Relaxed structures from a DFT study of interstitial K in GaAlAs2 (P-4m2)

They can include metastable forms and reference structures, such as a clean host or a free molecule. Learned potentials proposed many of the starting structures, and made any amorphous part.

A periodic cell (Al12As24Ga12K, charge +1), relaxed in r2SCAN:
49
Lattice="-4.0142 -8.0284 -5.6691 4.0142 -8.0284 5.6691 -8.0284 4.0142 5.6691" pbc="T T T"
Al -6.032 -6.073 -2.868
Al -1.997 -10.24 -2.692
Al -1.997 -5.859 -2.702
As -5.865 -4.029 -1.536
As -6.005 -8.053 -1.437
As -1.994 -8.042 -1.363
As -1.989 -3.912 -1.352
As -2.029 -12.186 -1.346
Ga -7.799 -4.039 -0.164
Ga -4.017 -8.044 0.011
Ga -3.991 -4.022 0.051
As -0.031 -14.032 1.401
As -4.013 -10.057 1.406
As -0.003 -10.046 1.376
As -7.965 -6.111 1.411
As -4.002 -6.042 1.422
As -0.01 -6.034 1.401
K -10.017 -4.044 1.371
As -0.044 -2.075 1.435
As -7.967 -1.973 1.41
As -4.018 -2.012 1.429
Al -6.028 -10.042 2.788
Al -1.994 -10.02 2.786
Al -5.993 -6.053 2.843
Al -1.999 -6.032 2.829
Al -5.999 -2.009 2.851
Al -2.028 -2.043 2.851
As -6.016 -12.072 4.128
As 1.861 -8.052 4.138
As -6.028 -8.064 4.23
As -2.031 -8.043 4.217
As -6.018 -4.033 4.225
As -2.019 -4.044 4.25
As -6.013 -0.011 4.25
Ga 3.811 -8.063 5.494
Ga -4.022 -8.033 5.639
Ga -3.993 -0.056 5.645
Ga -0.061 -8.059 5.665
Ga -8.015 -8.035 5.661
Ga -0.047 -4.053 5.699
Ga -7.995 -4.018 5.666
Ga -4.027 -4.043 5.656
Ga -7.992 -0.027 5.68
As -0.018 -6.067 7.084
As -4.028 -6.047 7.061
As -4.021 -2.042 7.066
Al -6.036 -6.042 8.44
Al -6.033 -2.025 8.446
Al -2.027 -6.075 8.464

A periodic cell (Al12As24Ga12K, charge -1), relaxed in r2SCAN:
49
Lattice="-4.0142 -8.0284 -5.6691 4.0142 -8.0284 5.6691 -8.0284 4.0142 5.6691" pbc="T T T"
Al -6.032 -5.987 -2.791
Al -2.005 -10.082 -2.746
Al -2.016 -5.998 -2.747
As -2.077 -12.095 -1.368
As -6.025 -8.004 -1.407
As -2.014 -8.04 -1.375
As -6.04 -4.008 -1.38
As -2.004 -3.976 -1.385
K -9.137 -3.95 -0.197
Ga -0.052 -12.082 0.026
Ga -4.026 -8.041 0.038
Ga -8.042 -7.924 -0.02
Ga -3.99 -3.979 0.018
Ga -0.013 -3.993 0.042
Ga -0.014 -8.046 0.078
Ga -6.555 -4.008 1.211
As -4.066 -10.055 1.45
As -0.049 -10.078 1.447
As -4.029 -6.034 1.447
As -0.031 -6.007 1.448
As -0.018 -14.072 1.461
As -4.038 -1.967 1.49
As -0.004 -2.001 1.474
As -8.003 -6.173 1.622
As -7.988 -1.843 1.652
Al -6.177 -10.016 2.699
Al 1.986 -10.024 2.834
Al -2.038 -10.077 2.869
Al 1.989 -6.053 2.852
Al -2.033 -6.024 2.864
Al -2.014 -1.994 2.877
Al -5.99 -6.11 2.959
Al -5.984 -1.93 3.002
As -2.111 -8.052 4.247
As -6.079 -8.165 4.268
As 1.751 -8.043 4.294
As -6.066 -4.035 4.313
As -2.059 -4.014 4.267
As -6.032 0.13 4.301
Ga -4.101 -8.135 5.647
Ga -0.177 -8.011 5.74
Ga 3.75 -8.046 5.69
Ga -4.058 -4.016 5.721
Ga -0.066 -4.042 5.713
As -4.123 -6.129 6.964
As -4.135 -1.9 6.96
As -0.068 -6.016 7.163
Al -2.169 -6.041 8.415
As -3.175 -4.012 9.181

A periodic cell (Al12As24Ga12K, atomic moments summing to 0.5 μB), relaxed in r2SCAN:
49
Lattice="-4.0142 -8.0284 -5.6691 4.0142 -8.0284 5.6691 -8.0284 4.0142 5.6691" pbc="T T T"
Al -1.992 -10.045 -2.752
Al -6.013 -6 -2.789
Al -2.008 -6.026 -2.764
As -2.037 -12.08 -1.397
As -5.991 -8.009 -1.414
As -2.007 -8.032 -1.367
As -5.985 -4.006 -1.362
As -1.949 -3.986 -1.41
K -9.118 -4.033 -0.309
Ga -8.009 -7.921 -0.052
Ga -0.033 -12.061 0.023
Ga -3.925 -3.991 0.002
Ga 0.028 -3.986 0.042
Ga -4.013 -8.049 0.051
Ga -0.004 -8.04 0.062
Ga -6.649 -4.023 1.123
As -0.004 -14.059 1.448
As -0.033 -10.065 1.448
As -4.003 -6.027 1.447
As -0.007 -6.006 1.435
As -4.047 -10.066 1.456
As -4.015 -1.988 1.481
As 0.024 -1.981 1.456
As -7.936 -6.153 1.623
As -7.944 -1.905 1.624
Al -6.172 -10.022 2.679
Al 1.995 -10.01 2.838
Al 2.005 -6.051 2.843
Al -2.024 -10.053 2.876
Al -2.003 -6.017 2.86
Al -1.985 -1.996 2.87
Al -5.935 -6.142 2.985
Al -5.948 -1.911 3.006
As -2.085 -8.04 4.248
As -6.061 -8.19 4.271
As 1.75 -8.032 4.291
As -6.05 -4.035 4.278
As -2.025 -4.011 4.26
As -6.011 0.156 4.28
Ga -4.072 -8.15 5.629
Ga -0.163 -8.008 5.747
Ga 3.749 -8.028 5.676
Ga -4.037 -4.017 5.685
Ga -0.027 -4.036 5.691
As -4.135 -6.135 6.945
As -4.126 -1.9 6.938
As -0.045 -6.001 7.16
Al -2.174 -6.029 8.37
As -3.202 -4.006 9.149

A periodic cell (Al12As24Ga12K, charge -1), relaxed in r2SCAN:
49
Lattice="-4.0142 -8.0284 -5.6691 4.0142 -8.0284 5.6691 -8.0284 4.0142 5.6691" pbc="T T T"
Al -6.169 -6.03 -3.018
As -5.994 -7.883 -1.461
As -1.81 -3.983 -1.457
As -2.011 -12.02 -1.441
As -1.95 -7.983 -1.443
K -4.792 -3.871 -0.663
Ga -3.997 -7.894 -0.1
Ga -0.008 -12.037 0
Ga -7.952 -7.977 0.007
Ga -8.158 -4.002 -0.006
Ga -2.463 -3.982 1.107
As -4.133 -9.906 1.204
As -0.01 -10.04 1.434
As -7.988 -5.986 1.434
As 0.038 -6.011 1.411
As -7.981 -2.003 1.413
As -0.012 -14.006 1.462
As -3.985 -6.094 1.488
As 0.031 -1.954 1.453
As -3.955 -1.865 1.521
Al -2.175 -9.987 2.61
Al -5.998 -10.039 2.822
Al -9.993 -5.985 2.841
Al -9.968 -1.96 2.828
Al -1.978 -6.075 2.86
Al -5.974 -6.024 2.858
Al -5.969 -1.971 2.855
Al -1.963 -1.916 2.907
As -3.159 -12.03 3.447
As -2.048 -8.132 4.178
As 1.968 -8.029 4.22
As -2.037 -4.011 4.229
As -5.897 0.056 4.225
As -6.195 -12.021 4.28
As -6.033 -8.037 4.251
As -5.982 -3.997 4.25
Ga -0.064 -8.103 5.567
Ga -0.028 -3.998 5.631
Ga -4.016 -8.036 5.652
Ga 3.911 -7.988 5.708
Ga -7.98 -4.008 5.675
Ga -3.981 -3.991 5.701
Ga -7.846 0.05 5.654
As -0.098 -6.104 6.886
As -3.998 -6.021 7.064
As -4 -1.964 7.084
Al -5.975 -6.025 8.492
Al -1.974 -5.965 8.477
Al -6.001 -1.993 8.501

A periodic cell (Al12As24Ga12K, atomic moments summing to 0.6 μB), relaxed in r2SCAN:
49
Lattice="-4.0142 -8.0284 -5.6691 4.0142 -8.0284 5.6691 -8.0284 4.0142 5.6691" pbc="T T T"
Al -6.04 -5.992 -2.822
Al -2.007 -6.007 -2.811
Al -2.074 -10.195 -2.639
As -5.984 -3.954 -1.479
As -6.043 -7.996 -1.416
As -1.994 -8.045 -1.435
As -2.029 -4.007 -1.393
As -2.134 -12.163 -1.242
Ga -0.017 -16.014 0.018
Ga -0.01 -12.051 0.026
Ga -4.014 -8.012 -0.017
Ga -4.036 -3.982 0.026
Ga -0.021 -4.006 0.034
K -8.364 -4.949 0.545
As -4.083 -9.994 1.445
As 0.008 -10.001 1.389
As -4.04 -6.015 1.422
As -0.014 -6.022 1.421
As -3.993 -1.98 1.437
As 0.049 -1.992 1.442
As -0.008 -14.041 1.464
As -8.003 -1.978 1.483
As -8.026 -7.188 2.219
Al -6.235 -9.854 2.703
Al -1.983 -9.971 2.789
Al -2.015 -6 2.829
Al 1.994 -6.027 2.841
Al -5.986 -1.976 2.847
Al -1.982 -1.975 2.846
Al 1.969 -10.034 2.863
Al -5.98 -6.121 2.925
As -6.192 -11.893 4.063
As -6.045 -4.031 4.173
As -2.012 -4.009 4.236
As -2.006 -7.985 4.27
As 1.989 -8.032 4.265
As -6.063 0.041 4.262
As -5.931 -8.078 4.398
Ga -4.088 -10.602 4.638
Ga -4.049 -4.147 5.58
Ga -8.004 -3.994 5.646
Ga -0.006 -8.01 5.685
Ga -4.057 -0.149 5.655
Ga -3.945 -7.987 5.819
Ga -0.109 -4.049 5.8
As -4.137 -2.19 6.94
As -4.045 -6 7.137
As -0.051 -6.056 7.168
Al -2.049 -5.985 8.53

A periodic cell (Al12As24Ga12K, charge -1), relaxed in r2SCAN:
49
Lattice="-4.0142 -8.0284 -5.6691 4.0142 -8.0284 5.6691 -8.0284 4.0142 5.6691" pbc="T T T"
Al -6.024 -5.982 -2.782
Al -2.019 -6.002 -2.758
Al -2.011 -10.067 -2.741
As -6.022 -7.996 -1.392
As -2.023 -8.03 -1.365
As -5.938 -4 -1.383
As -1.96 -3.978 -1.385
As -2.082 -12.076 -1.349
K -8.948 -4.106 -0.452
Ga -0.06 -12.064 0.047
Ga -8.058 -7.939 -0.034
Ga -3.922 -3.975 0.034
Ga -4.024 -8.04 0.058
Ga -0.025 -8.029 0.089
Ga 0.008 -3.981 0.063
Ga -6.536 -4.036 1.195
As -0.022 -14.06 1.472
As -4.075 -10.05 1.481
As -0.052 -10.054 1.461
As -4.024 -6.029 1.465
As -0.035 -5.997 1.468
As -4.043 -1.965 1.504
As -0.004 -1.984 1.485
As -8.013 -6.188 1.62
As -8.031 -1.921 1.58
Al -6.207 -10.009 2.7
Al -2.033 -10.061 2.885
Al 1.976 -10.005 2.861
Al -2.034 -6.02 2.887
Al 1.981 -6.041 2.875
Al -2.018 -1.983 2.89
Al -6.003 -6.114 2.961
Al -6.034 -1.944 2.965
As -6.101 -8.161 4.269
As -2.112 -8.045 4.272
As 1.767 -8.026 4.327
As -6.094 -4.033 4.303
As -2.062 -4.003 4.281
As -6.049 0.124 4.274
Ga -4.123 -8.152 5.647
Ga 3.805 -8.024 5.708
Ga -4.083 -4.017 5.703
Ga -0.071 -4.03 5.733
Ga -0.168 -8.002 5.758
As -4.172 -6.134 6.946
As -4.159 -1.908 6.954
As -0.08 -6.002 7.191
Al -2.222 -6.051 8.379
As -3.203 -4.01 9.175

A periodic cell (Al12As24Ga12K, charge -1), relaxed in r2SCAN:
49
Lattice="-4.0142 -8.0284 -5.6691 4.0142 -8.0284 5.6691 -8.0284 4.0142 5.6691" pbc="T T T"
Al -5.888 -6.133 -2.804
As -1.789 -12.031 -1.493
As -6.005 -8.178 -1.506
As -2.005 -8.035 -1.485
As -6 -4.05 -1.478
As -1.958 -3.996 -1.487
Ga -4.033 -8.199 -0.133
Ga -3.986 -4.046 -0.081
Ga -0.055 -8.011 -0.002
Ga -7.949 -4.018 -0.01
Ga -2.433 -12.119 1.068
As -4.102 -6.167 1.156
As -4.046 -1.949 1.188
As 0.102 -14.051 1.366
As -3.963 -10.043 1.405
As 0.071 -10.008 1.407
As -7.984 -6.038 1.364
As 0.005 -5.997 1.426
As -7.953 -1.99 1.375
As 0.049 -2.016 1.387
Al -2.164 -6.076 2.576
Al -2.077 -2.006 2.612
Al -5.934 -10.024 2.802
Al -1.961 -10.018 2.816
Al -9.957 -6.034 2.795
Al -5.957 -5.985 2.767
Al -9.954 -2.001 2.793
Al -5.936 -2.034 2.78
As -3.1 -4.021 3.418
As -1.949 -7.938 4.143
As -5.937 -12.047 4.205
As -5.854 -7.997 4.173
As 2.11 -7.994 4.182
As -6.147 -4.011 4.24
As -5.994 -0.04 4.226
K -0.741 -4.411 4.97
Ga 0.062 -7.994 5.525
Ga -7.933 -12.049 5.63
Ga -7.812 -7.991 5.598
Ga -3.897 -8.008 5.63
Ga -4.101 -4.008 5.623
Ga -7.996 -0.01 5.638
Ga -3.971 -0.023 5.618
As -3.938 -2.015 7.044
As -3.912 -6.007 7.053
As 0.124 -6.256 7.213
Al -5.923 -1.971 8.446
Al -1.911 -6.058 8.503
Al -5.93 -5.99 8.458

A periodic cell (Al24As48Ga24K, charge +1), relaxed in r2SCAN:
97
Lattice="8.0284 0 -11.3381 4.0142 12.0426 -5.6691 8.0284 4.0142 11.3381" pbc="T T T"
As 10.032 8.017 -12.756
As 10.048 12.039 -12.766
As 14.058 12.038 -12.705
Ga 12.012 8.014 -11.312
Ga 8.042 12.04 -11.347
Ga 12.036 12.041 -11.325
As 7.984 2.065 -9.915
As 8.028 6.033 -9.915
As 12.046 6.017 -9.902
As 8.042 10.033 -9.935
As 12.063 10.027 -9.926
As 16.054 14.042 -9.926
Al 6.023 6.029 -8.505
Al 10.036 6.063 -8.518
Al 10.053 10.009 -8.546
Al 14.064 10.031 -8.505
Al 14.058 14.05 -8.503
Al 10.044 2.212 -8.357
As 6.031 12.041 -7.19
As 10.211 12.044 -7.195
As 6.022 4.026 -7.091
As 6.027 8.032 -7.093
As 10.044 8.047 -7.098
As 14.056 8.032 -7.096
As 14.094 12.041 -7.1
As 10.043 4.153 -6.989
Ga 8.27 12.042 -5.829
Ga 8.041 8.001 -5.688
Ga 12.05 8.043 -5.686
Ga 16.085 12.039 -5.669
Ga 7.997 4.03 -5.64
Ga 12.089 4.034 -5.629
Ga 12.126 12.044 -5.649
As 4.026 2.008 -4.265
As 8.046 2.013 -4.257
As 3.971 9.972 -4.252
K 6.029 12.041 -4.29
As 4.013 6.004 -4.248
As 8.029 6.028 -4.233
As 12.04 6.054 -4.248
As 8.088 9.976 -4.247
As 12.067 10.034 -4.249
As 16.069 10.036 -4.249
As 16.056 14.043 -4.247
As 12.061 14.05 -4.244
Al 6.037 2.037 -2.874
Al 14.048 6.072 -2.865
Al 2.011 6.015 -2.834
Al 6.019 5.98 -2.848
Al 10.039 6.024 -2.828
Al 10.074 10.018 -2.824
Al 14.067 10.043 -2.837
Al 14.059 14.048 -2.828
Al 18.046 14.035 -2.824
Al 6.027 9.825 -2.691
As 13.895 4.018 -1.53
As 2.009 4.011 -1.422
As 6.023 3.999 -1.423
As 10.013 4.014 -1.426
As 10.05 8.02 -1.408
As 14.049 8.043 -1.421
As 10.034 12.037 -1.432
As 14.051 12.042 -1.423
As 6.034 7.887 -1.317
Ga 15.836 4.015 -0.163
Ga 4.019 4.043 -0.016
Ga 8.022 4.008 0.001
Ga 11.985 4.012 0.022
Ga 8.077 8.002 0.05
Ga 12.052 8.024 0.011
Ga 16.05 8.062 -0.012
Ga 8.05 12.029 0.015
Ga 12.039 12.031 -0.013
Ga 16.054 12.04 -0.006
As 4.073 2.064 1.423
As 8.04 5.995 1.446
As 12.037 6.018 1.428
As 8.045 10.026 1.431
As 12.051 10.034 1.419
As 12.044 14.038 1.405
Al 6.028 6.022 2.844
Al 14.029 6.03 2.848
Al 10.051 10.022 2.834
Al 10.033 14.012 2.798
Al 14.057 14.026 2.794
Al 6.056 2.019 2.85
Al 10.043 6.011 2.852
As 10.039 8.024 4.249
As 10.046 12.032 4.235
As 6.039 4.022 4.26
As 10.047 4.007 4.255
Ga 8.044 4.016 5.676
Ga 8.029 8.038 5.662
Ga 12.045 8.027 5.66
Ga 12.041 12.004 5.652
As 8.03 6.032 7.078
Al 10.043 6.044 8.467

A periodic cell (Al24As48Ga24K, charge -1), relaxed in r2SCAN:
97
Lattice="8.0284 0 -11.3381 4.0142 12.0426 -5.6691 8.0284 4.0142 11.3381" pbc="T T T"
As 10.012 8.034 -12.776
As 10.009 12.042 -12.756
As 14.031 12.044 -12.763
Ga 12.004 8.041 -11.326
Ga 12.018 12.053 -11.349
As 8.03 1.995 -9.92
As 8.005 6.02 -9.918
As 12.007 6.058 -9.907
As 8.002 10.038 -9.901
As 12.007 10.055 -9.94
As 16.023 14.062 -9.926
Al 6.018 1.996 -8.501
Al 10.036 2.042 -8.469
Al 10.006 6.031 -8.497
Al 10.028 10.057 -8.494
Al 14.016 10.062 -8.549
As 13.972 8.073 -7.157
As 5.999 4.012 -7.094
As 9.984 4.04 -7.067
As 10.005 8.039 -7.09
As 6.019 8.051 -7.102
As 10.079 12.044 -7.106
As 14.129 12.054 -7.129
K 7.044 12.048 -5.996
Ga 7.994 4.006 -5.651
Ga 12.016 4.027 -5.677
Ga 8.011 7.993 -5.652
Ga 12.016 8.029 -5.675
Ga 12.134 12.047 -5.724
Ga 16.095 12.06 -5.675
Ga 9.552 12.034 -4.545
As 7.999 2.004 -4.252
As 3.999 6.032 -4.251
As 12.006 6.028 -4.252
As 4.023 10.049 -4.256
As 12.058 10.026 -4.252
As 16.055 10.047 -4.275
As 3.988 2.016 -4.231
As 7.994 5.993 -4.236
As 16.04 14.05 -4.24
As 12.053 14.057 -4.244
As 8.043 9.868 -4.126
Al 14.025 6.014 -2.853
Al 6.011 1.993 -2.818
Al 10.008 2.021 -2.848
Al 5.994 6.02 -2.823
Al 10.005 6.017 -2.83
Al 6.026 10.004 -2.801
Al 10.056 9.958 -2.782
Al 14.064 10.017 -2.848
Al 18.048 10.029 -2.841
Al 14.045 14.046 -2.822
Al 18.061 14.06 -2.846
As 1.993 4.004 -1.418
As 5.963 4.012 -1.414
As 9.92 4.013 -1.426
As 13.821 4.018 -1.416
As 5.976 8.011 -1.392
As 10.056 7.976 -1.361
As 14.038 8.014 -1.421
As 9.974 12.003 -1.416
As 14.034 12.02 -1.435
Ga 11.987 11.971 -0.068
Ga 3.983 4.048 0.035
Ga 7.955 4.021 0.015
Ga 11.881 4.006 0.014
Ga 15.828 4.017 -0.036
Ga 8.009 8.022 -0.001
Ga 12.054 7.976 0.036
Ga 16.039 8.022 -0.001
Ga 7.995 12.04 0.019
Ga 16.037 12.046 -0.001
As 11.959 13.963 1.29
As 8 6.028 1.431
As 8.014 10.027 1.42
As 12.04 10.011 1.405
As 12.022 5.989 1.456
As 4.034 2.163 1.559
Al 13.932 14.005 2.719
Al 5.99 6.035 2.831
Al 10.009 6.025 2.847
Al 10.037 10.044 2.816
Al 14.03 10.041 2.837
Al 10.017 14.073 2.806
Al 6.05 2.045 2.909
As 10.015 8.049 4.23
As 10.05 12.061 4.222
As 10.016 4.016 4.259
As 6.021 4.062 4.282
Ga 7.951 8.105 5.56
Ga 8.008 4.047 5.689
Ga 12.017 4.018 5.684
Ga 12.018 8.034 5.668
Ga 12.041 12.054 5.656
As 7.939 6.152 6.972
Al 9.918 6.092 8.391
As 8.93 4.027 9.147

A periodic cell (Al24As48Ga24K, atomic moments summing to 0.5 μB), relaxed in r2SCAN:
97
Lattice="8.0284 0 -11.3381 4.0142 12.0426 -5.6691 8.0284 4.0142 11.3381" pbc="T T T"
As 10.017 8.036 -12.774
As 10.01 12.047 -12.757
As 14.03 12.044 -12.747
Ga 12.01 8.04 -11.336
Ga 12.005 12.055 -11.345
As 8.033 1.995 -9.929
As 8.007 6.023 -9.923
As 12.012 6.037 -9.919
As 7.998 10.046 -9.899
As 12.003 10.058 -9.933
As 16.027 14.059 -9.933
Al 14.018 10.068 -8.55
Al 6.025 2.002 -8.497
Al 10.029 2.012 -8.472
Al 10.008 6.021 -8.51
Al 10.018 10.042 -8.487
As 13.977 8.078 -7.162
As 6.001 4.02 -7.095
As 9.995 4.026 -7.083
As 10.028 8.028 -7.098
As 6.019 8.064 -7.103
As 10.102 12.044 -7.068
As 14.131 12.056 -7.123
K 6.947 11.993 -6.001
Ga 7.994 4.008 -5.657
Ga 12.014 4.027 -5.674
Ga 8.032 8.005 -5.687
Ga 12.028 8.029 -5.674
Ga 12.167 12.044 -5.699
Ga 16.099 12.067 -5.664
Ga 9.408 12.024 -4.628
As 3.996 6.035 -4.254
As 12.008 6.03 -4.253
As 4.026 10.059 -4.266
As 16.063 10.05 -4.277
As 3.984 2.013 -4.23
As 7.993 2.002 -4.24
As 8 6.016 -4.245
As 12.066 10.028 -4.241
As 12.056 14.055 -4.235
As 16.046 14.06 -4.237
As 8.099 9.882 -4.102
Al 14.028 6.017 -2.856
Al 5.997 2.012 -2.809
Al 10.011 2.021 -2.848
Al 5.993 6.031 -2.838
Al 10.009 6.018 -2.833
Al 6.018 10.032 -2.799
Al 14.081 10.021 -2.841
Al 18.052 10.03 -2.837
Al 14.057 14.049 -2.813
Al 18.067 14.064 -2.843
Al 10.102 9.922 -2.742
As 9.985 12.011 -1.457
As 1.994 3.999 -1.416
As 5.985 4.026 -1.419
As 9.919 4.014 -1.43
As 13.796 4.022 -1.425
As 5.995 8.023 -1.405
As 14.038 8.015 -1.423
As 14.045 12.023 -1.435
As 10.07 7.956 -1.336
Ga 11.999 11.97 -0.084
Ga 4.002 4.033 0.001
Ga 7.965 4.025 0.021
Ga 11.872 4.014 0.019
Ga 15.795 4.025 -0.049
Ga 8.014 8.027 0.009
Ga 16.037 8.027 -0.005
Ga 8.007 12.043 0.007
Ga 16.044 12.051 0.001
Ga 12.072 7.975 0.054
As 11.941 13.96 1.275
As 8.007 6.03 1.436
As 8.021 10.037 1.419
As 12.042 10.022 1.403
As 12.029 5.988 1.465
As 4.073 2.122 1.555
Al 13.913 14.006 2.7
Al 5.993 6.04 2.826
Al 14.035 10.05 2.835
Al 10.043 10.05 2.819
Al 10.013 14.072 2.809
Al 6.078 2.082 2.931
Al 10.016 6.034 2.853
As 10.019 8.057 4.232
As 10.049 12.063 4.227
As 10.019 4.022 4.257
As 6.026 4.082 4.296
Ga 7.956 8.116 5.553
Ga 12.018 4.021 5.679
Ga 8.021 4.055 5.694
Ga 12.021 8.036 5.669
Ga 12.039 12.056 5.657
As 7.937 6.164 6.962
Al 9.909 6.092 8.385
As 8.889 4.029 9.119

A periodic cell (Al24As48Ga24K, charge -1), relaxed in r2SCAN:
97
Lattice="8.0284 0 -11.3381 4.0142 12.0426 -5.6691 8.0284 4.0142 11.3381" pbc="T T T"
As 10.016 8.038 -12.776
As 10.011 12.049 -12.76
As 14.039 12.046 -12.765
Ga 12.023 12.054 -11.358
Ga 12.023 8.032 -11.344
As 12.013 10.049 -9.957
As 8.028 2.011 -9.919
As 8.014 6.034 -9.925
As 12.005 6.039 -9.928
As 8.006 10.053 -9.897
As 16.034 14.072 -9.933
Al 14.024 10.057 -8.567
Al 10.041 2.028 -8.493
Al 10.014 6.025 -8.506
Al 10.045 10.054 -8.502
As 13.98 8.074 -7.166
As 5.998 4.016 -7.097
As 10.004 4.029 -7.085
As 10.017 8.035 -7.096
As 6.018 8.065 -7.111
As 10.168 12.046 -7.118
As 14.155 12.052 -7.146
K 7.182 11.955 -6.185
Ga 8.009 4.014 -5.669
Ga 12.026 4.03 -5.684
Ga 8.018 8.002 -5.669
Ga 12.027 8.026 -5.68
Ga 12.193 12.046 -5.713
Ga 16.112 12.063 -5.684
Ga 9.574 12.016 -4.564
As 8.002 2.016 -4.268
As 4.003 6.038 -4.259
As 8.003 6.007 -4.254
As 12.013 6.031 -4.251
As 12.072 10.022 -4.251
As 4.027 10.061 -4.257
As 16.065 10.057 -4.283
As 3.991 2.011 -4.226
As 16.047 14.05 -4.241
As 12.056 14.068 -4.247
As 8.054 9.869 -4.127
Al 10.014 2.02 -2.866
Al 14.035 6.002 -2.856
Al 14.078 10.017 -2.852
Al 6.025 1.998 -2.823
Al 6.003 6.022 -2.839
Al 10.007 6.009 -2.844
Al 6.033 10.014 -2.813
Al 10.068 9.952 -2.783
Al 18.052 10.039 -2.849
Al 14.05 14.049 -2.828
Al 18.065 14.062 -2.847
As 1.984 4.012 -1.437
As 5.972 4.019 -1.421
As 9.938 4.008 -1.436
As 13.845 4.016 -1.405
As 5.995 8.017 -1.41
As 10.062 7.967 -1.371
As 14.044 8.011 -1.434
As 9.974 12.007 -1.426
As 14.036 12.027 -1.444
Ga 11.99 11.964 -0.079
Ga 3.978 4.03 0.011
Ga 7.97 4.023 0.002
Ga 11.896 4.007 0.011
Ga 15.87 4.031 -0.027
Ga 8.016 8.013 -0.007
Ga 12.061 7.984 0.026
Ga 16.041 8.032 -0.009
Ga 8.003 12.042 0.019
Ga 16.037 12.061 -0.005
As 11.947 13.965 1.265
As 8.008 6.025 1.43
As 12.023 6.002 1.448
As 8.023 10.023 1.409
As 12.047 10.014 1.412
As 4.014 2.12 1.5
Al 13.912 14.003 2.687
Al 5.987 6.038 2.809
Al 10.016 6.031 2.843
Al 14.043 6.017 2.832
Al 10.042 10.048 2.811
Al 14.042 10.049 2.834
Al 10.024 14.079 2.803
Al 6.028 2.036 2.874
As 10.015 4.021 4.25
As 6.014 4.058 4.249
As 10.024 8.055 4.227
As 10.066 12.066 4.217
Ga 7.957 8.111 5.552
Ga 7.999 4.046 5.664
Ga 12.015 4.022 5.675
Ga 12.023 8.031 5.671
Ga 12.049 12.065 5.654
As 7.939 6.151 6.955
Al 9.912 6.094 8.381
As 8.916 4.033 9.138

A periodic cell (Al24As48Ga24K, charge -1), relaxed in r2SCAN:
97
Lattice="8.0284 0 -11.3381 4.0142 12.0426 -5.6691 8.0284 4.0142 11.3381" pbc="T T T"
As 10.009 12.035 -12.773
As 14.009 12.035 -12.755
K 11.265 7.762 -11.955
Ga 8.043 4.028 -11.348
Ga 12.007 12.036 -11.333
As 8.021 2.017 -9.926
As 8.046 6.034 -9.914
As 8.018 10.025 -9.908
As 12.011 10.084 -9.894
As 16.036 14.043 -9.905
As 12.081 5.823 -9.766
Al 10.022 1.993 -8.506
Al 10.05 5.986 -8.47
Al 10.039 10.038 -8.501
Al 14.029 10.037 -8.496
As 5.997 4.012 -7.1
As 10.013 3.985 -7.075
As 5.998 8.025 -7.091
As 10.027 8.021 -7.093
As 13.986 7.983 -7.099
As 5.999 12.04 -7.089
As 10.011 12.042 -7.093
As 14.033 12.058 -7.106
Ga 8.009 3.998 -5.674
Ga 12.035 3.989 -5.673
Ga 8.01 8.028 -5.691
Ga 8.017 12.021 -5.674
Ga 12.028 12.044 -5.688
Ga 16.018 12.065 -5.686
Ga 20.054 16.048 -5.659
Ga 12.021 8.015 -5.648
As 15.943 9.945 -4.414
As 15.971 14.166 -4.384
As 3.998 2.01 -4.253
As 7.992 2.007 -4.258
As 8.006 6.019 -4.29
As 12.044 5.998 -4.255
As 8.005 10.029 -4.265
As 12.024 10.046 -4.262
As 3.988 6.039 -4.216
As 3.996 10.028 -4.218
As 12.02 14.041 -4.248
Al 17.9 9.978 -3
Al 10.001 2.008 -2.858
Al 10.015 6.027 -2.895
Al 14.06 6.025 -2.852
Al 10.019 10.04 -2.866
Al 14.036 10.056 -2.856
Al 14.044 14.02 -2.85
Al 17.945 14.114 -2.948
Al 6 2 -2.838
Al 6.042 6.026 -2.834
Al 6.033 10.017 -2.82
Al 10.012 14.025 -2.842
As 16.945 12.061 -2.189
As 9.966 4.044 -1.494
As 6.196 8.019 -1.453
As 10.151 8.027 -1.482
As 6.008 4.01 -1.424
As 14.044 4.03 -1.438
As 2.009 4.051 -1.441
As 14.086 8.043 -1.445
As 9.944 12.026 -1.432
As 13.857 12.035 -1.395
Ga 11.976 4.085 -0.117
Ga 4.011 3.972 0.008
Ga 8.016 3.998 -0.004
Ga 8.202 8.021 -0.035
Ga 12.101 8.044 -0.014
Ga 7.977 12.038 0.009
Ga 11.905 12.028 0.017
Ga 15.888 12.047 -0.013
Ga 16.04 16.042 0
Ga 5.561 7.973 1.095
As 3.993 1.971 1.413
As 8.067 5.997 1.423
As 12.053 6.034 1.385
As 8.043 10.04 1.428
As 12.033 10.027 1.433
As 12.021 14.021 1.458
Al 10.071 5.994 2.825
Al 14.039 6.016 2.82
Al 10.036 10.025 2.847
Al 14.051 10.035 2.829
Al 10.013 14.049 2.85
Al 14.038 14.041 2.842
Al 6.07 5.923 2.899
As 10.032 3.989 4.245
As 10.023 8.005 4.233
As 6.056 3.938 4.307
As 10.016 12.038 4.256
Ga 7.972 7.942 5.587
Ga 8.05 3.963 5.708
Ga 12.021 8.041 5.675
Ga 12.019 12.045 5.678
As 8.034 5.999 7.085
Al 10.028 6.029 8.509
